Relaxed crystal structures

TaPt2B (P4/nmm), relaxed in r2SCAN:
{"group": "P4/nmm", "origin": 2, "cell": {"a": 3.59, "c": 8.539}, "sites": [["Ta", "2c", 0.25, 0.25, 0.2607], ["Pt", "2a", 0.75, 0.25, 0], ["Pt", "2c", 0.25, 0.25, 0.5786], ["B", "2c", 0.25, 0.25, 0.8286]]}

TaPt2B (P6222), relaxed in r2SCAN:
{"group": "P6_222", "cell": {"a": 4.936, "c": 8.28}, "sites": [["Ta", "3c", 0.5, 0, 0], ["Pt", "6i", 0.156, 0.312, 0], ["B", "3d", 0.5, 0, 0.5]]}

TaPt2B (Cmcm), no spin, relaxed in r2SCAN:
{"group": "Cmcm", "cell": {"a": 3.011, "b": 9.119, "c": 7.89}, "sites": [["Ta", "4c", 0, 0.4159, 0.25], ["Pt", "8f", 0, 0.1327, 0.0775], ["B", "4c", 0, 0.7198, 0.25]]}

TaPt2B (Pnma), relaxed in r2SCAN:
{"group": "Pnma", "cell": {"a": 5.719, "b": 7.877, "c": 4.818}, "sites": [["Ta", "4c", 0.0527, 0.25, 0.8574], ["Pt", "8d", 0.1957, 0.0774, 0.3548], ["B", "4c", 0.8971, 0.25, 0.4051]]}

TaPt2B (P63/mmc), relaxed in r2SCAN:
{"group": "P6_3/mmc", "cell": {"a": 2.952, "c": 14.755}, "sites": [["Ta", "2a", 0, 0, 0], ["Pt", "4f", "1/3", "2/3", 0.1568], ["B", "2b", 0, 0, 0.25]]}

TaPt2B (P-3m1), relaxed in r2SCAN:
{"group": "P-3m1", "cell": {"a": 5.511, "c": 36.314}, "sites": [["B", "6g", 0.3334, 0, 0], ["B", "12j", 0.3338, -0.0008, 0.0894], ["Ta", "2c", 0, 0, 0.0433], ["Ta", "2d", "1/3", "2/3", 0.0425], ["Ta", "2d", "2/3", "1/3", 0.0444], ["Ta", "2d", "1/3", "2/3", 0.133], ["Pt", "6i", 0.8347, 0.1653, 0.1466], ["Ta", "2d", "2/3", "1/3", 0.2111], ["Pt", "6i", 0.1679, 0.8321, 0.2085], ["Ta", "2d", "1/3", "2/3", 0.2739], ["Pt", "6i", 0.8315, 0.1685, 0.2731], ["Ta", "2d", "2/3", "1/3", 0.3386], ["Pt", "6i", 0.1688, 0.8312, 0.3381], ["Ta", "2d", "1/3", "2/3", 0.4031], ["Pt", "6i", 0.8314, 0.1686, 0.403], ["Ta", "2d", "2/3", "1/3", 0.4677], ["Pt", "6i", 0.1685, 0.8315, 0.4677]]}

TaPt3 (P63/mmc), no spin, relaxed in r2SCAN:
{"group": "P6_3/mmc", "cell": {"a": 5.562, "c": 4.658}, "sites": [["Ta", "2c", "1/3", "2/3", 0.25], ["Pt", "6h", 0.8312, 0.6624, 0.25]]}

TaPt2B (Cmcm), no spin, relaxed in r2SCAN:
{"group": "Cmcm", "cell": {"a": 3.507, "b": 19.438, "c": 3.128}, "sites": [["Ta", "4c", 0, 0.0659, 0.25], ["B", "4c", 0, 0.4771, 0.25], ["Pt", "4c", 0, 0.3628, 0.25], ["Pt", "4c", 0, 0.2133, 0.25]]}

TaPt2B (P-3m1), relaxed in r2SCAN:
{"group": "P-3m1", "cell": {"a": 5.462, "c": 38.096}, "sites": [["B", "6g", 0.3337, 0, 0], ["B", "12j", 0.3336, -0.0035, 0.084], ["Ta", "2c", 0, 0, 0.0424], ["Ta", "2d", "2/3", "1/3", 0.0429], ["Ta", "2c", 0, 0, 0.1256], ["Ta", "2d", "2/3", "1/3", 0.1257], ["Ta", "2d", "1/3", "2/3", 0.1267], ["Pt", "2d", "1/3", "2/3", 0.1924], ["Pt", "6i", 0.8329, 0.1671, 0.1842], ["Ta", "2c", 0, 0, 0.2545], ["Pt", "6i", 0.5001, 0.4999, 0.2521], ["Ta", "2d", "1/3", "2/3", 0.3134], ["Pt", "6i", 0.8349, 0.1651, 0.314], ["Ta", "2c", 0, 0, 0.3768], ["Pt", "6i", 0.4985, 0.5015, 0.3758], ["Ta", "2d", "1/3", "2/3", 0.4366], ["Pt", "6i", 0.8345, 0.1655, 0.4373], ["Pt", "1b", 0, 0, 0.5], ["Pt", "3f", 0.5, 0, 0.5]]}

Ta10Pt18B9 (P-3m1), no spin, relaxed in r2SCAN:
{"group": "P-3m1", "cell": {"a": 5.495, "c": 37.878}, "sites": [["B", "6g", 0.3334, 0, 0], ["B", "12j", 0.3338, 0.0001, 0.0861], ["Ta", "2c", 0, 0, 0.0433], ["Ta", "2d", "2/3", "1/3", 0.0431], ["Ta", "2d", "1/3", "2/3", 0.0427], ["Ta", "2c", 0, 0, 0.1262], ["Ta", "2d", "2/3", "1/3", 0.1259], ["Ta", "2d", "1/3", "2/3", 0.126], ["Pt", "2d", "1/3", "2/3", 0.1918], ["Pt", "6i", 0.8331, 0.1669, 0.1851], ["Ta", "2c", 0, 0, 0.2539], ["Pt", "6i", 0.5002, 0.4998, 0.2524], ["Ta", "2d", "1/3", "2/3", 0.3132], ["Pt", "6i", 0.8351, 0.1649, 0.3142], ["Ta", "2c", 0, 0, 0.3768], ["Pt", "6i", 0.4984, 0.5016, 0.3758], ["Ta", "2d", "1/3", "2/3", 0.4367], ["Pt", "6i", 0.8347, 0.1653, 0.4372], ["Pt", "1b", 0, 0, 0.5], ["Pt", "3f", 0.5, 0, 0.5]]}

TaPt2B (P-1), relaxed in r2SCAN:
{"group": "P-1", "cell": {"a": 4.798, "b": 4.573, "c": 38.739, "alpha": 90.17, "beta": 90.29, "gamma": 91.62}, "sites": [["Ta", "2i", 0.2513, 0.25, -0.0002], ["B", "2i", 0.2516, 0.751, 0.0228], ["B", "2i", 0.7488, 0.2508, 0.0229], ["B", "2i", 0.0017, 0.5022, 0.0457], ["B", "2i", 0.5016, 0.0007, 0.046], ["Ta", "2i", 0.0095, 0.0017, 0.0668], ["Ta", "2i", 0.4969, 0.4992, 0.0678], ["B", "2i", 0.0039, 0.509, 0.0908], ["B", "2i", 0.4988, 0.0134, 0.0917], ["B", "2i", 0.2484, 0.7509, 0.1172], ["B", "2i", 0.7568, 0.2545, 0.1149], ["Pt", "2i", 0.7412, 0.7522, 0.1276], ["Pt", "2i", 0.214, 0.2435, 0.1296], ["Ta", "2i", 0.3128, 0.7475, 0.1773], ["Pt", "2i", 0.672, 0.2502, 0.1693], ["Pt", "2i", 0.8149, 0.7478, 0.2098], ["Pt", "2i", 0.1645, 0.2463, 0.2088], ["Pt", "2i", 0.3307, 0.7446, 0.2474], ["Ta", "2i", 0.6556, 0.2464, 0.2459], ["Pt", "2i", 0.8253, 0.7452, 0.2827], ["Pt", "2i", 0.1591, 0.2456, 0.2823], ["Ta", "2i", 0.3322, 0.7455, 0.319], ["Pt", "2i", 0.6539, 0.2461, 0.3186], ["Pt", "2i", 0.8272, 0.7463, 0.3551], ["Pt", "2i", 0.1626, 0.2467, 0.3549], ["Pt", "2i", 0.3348, 0.7467, 0.3913], ["Ta", "2i", 0.6577, 0.2476, 0.3912], ["Pt", "2i", 0.8296, 0.7479, 0.4276], ["Pt", "2i", 0.165, 0.2483, 0.4275], ["Ta", "2i", 0.3368, 0.7487, 0.4638], ["Pt", "2i", 0.66, 0.2495, 0.4637], ["Pt", "2i", 0.1679, 0.2501, 0.5]]}

TaPt2B (P-1), relaxed in r2SCAN:
{"group": "P-1", "cell": {"a": 4.725, "b": 4.578, "c": 39.136, "alpha": 89.91, "beta": 89.99, "gamma": 92.69}, "sites": [["Ta", "2i", 0.2463, 0.2511, -0.0001], ["B", "2i", 0.2513, 0.7507, 0.0223], ["B", "2i", 0.749, 0.2486, 0.0226], ["B", "2i", 0.0001, 0.4991, 0.0448], ["B", "2i", 0.4996, -0.0006, 0.045], ["Ta", "2i", 0.002, -0.0021, 0.0676], ["Ta", "2i", 0.4983, 0.5, 0.0678], ["B", "2i", -0.0001, 0.4986, 0.09], ["B", "2i", 0.4998, -0.0008, 0.0906], ["B", "2i", 0.2579, 0.7489, 0.1132], ["B", "2i", 0.7423, 0.2476, 0.1126], ["Ta", "2i", 0.7716, 0.7471, 0.1335], ["Ta", "2i", 0.2258, 0.2486, 0.1335], ["Pt", "2i", 0.295, 0.751, 0.17], ["Pt", "2i", 0.7018, 0.2434, 0.1705], ["Pt", "2i", 0.815, 0.7454, 0.2078], ["Pt", "2i", 0.1898, 0.2505, 0.208], ["Pt", "2i", 0.3187, 0.7528, 0.2445], ["Ta", "2i", 0.6775, 0.2442, 0.245], ["Pt", "2i", 0.8228, 0.7445, 0.2809], ["Pt", "2i", 0.1751, 0.2464, 0.2806], ["Pt", "2i", 0.3224, 0.7419, 0.3177], ["Pt", "2i", 0.6688, 0.2442, 0.3179], ["Ta", "2i", 0.8222, 0.743, 0.3543], ["Pt", "2i", 0.166, 0.2377, 0.3544], ["Pt", "2i", 0.3261, 0.7418, 0.3892], ["Pt", "2i", 0.6668, 0.2453, 0.3911], ["Pt", "2i", 0.8293, 0.7457, 0.4271], ["Pt", "2i", 0.1723, 0.2474, 0.4283], ["Pt", "2i", 0.3304, 0.7512, 0.464], ["Ta", "2i", 0.6694, 0.2487, 0.4639], ["Pt", "2i", 0.1717, 0.2507, 0.5]]}

TaPt2B (P21/m), relaxed in r2SCAN:
{"group": "P2_1/m", "cell": {"a": 4.58, "b": 5.495, "c": 25.483, "beta": 91.03}, "sites": [["Ta", "2e", 0.0848, 0.25, 0.3944], ["Ta", "2e", 0.1505, 0.25, 0.565], ["Ta", "2e", 0.6237, 0.25, 0.4778], ["Ta", "2e", 0.7342, 0.25, 0.8377], ["Ta", "2e", 0.753, 0.25, 0.0304], ["Ta", "2e", 0.7724, 0.25, 0.2243], ["Pt", "2e", 0.228, 0.25, 0.7761], ["Pt", "2e", 0.247, 0.25, 0.97], ["Pt", "2e", 0.266, 0.25, 0.1628], ["Pt", "2e", 0.7145, 0.25, 0.6442], ["Pt", "4f", 0.2129, 0.0004, 0.6819], ["Pt", "4f", 0.2372, 0.5, 0.8717], ["Pt", "4f", 0.2565, 0.5001, 0.0649], ["Pt", "4f", 0.2766, 0.5016, 0.2562], ["B", "4f", 0.1188, 0.0843, 0.4787], ["B", "4f", 0.3524, 0.5798, 0.4344], ["B", "4f", 0.4268, 0.5893, 0.6104]]}
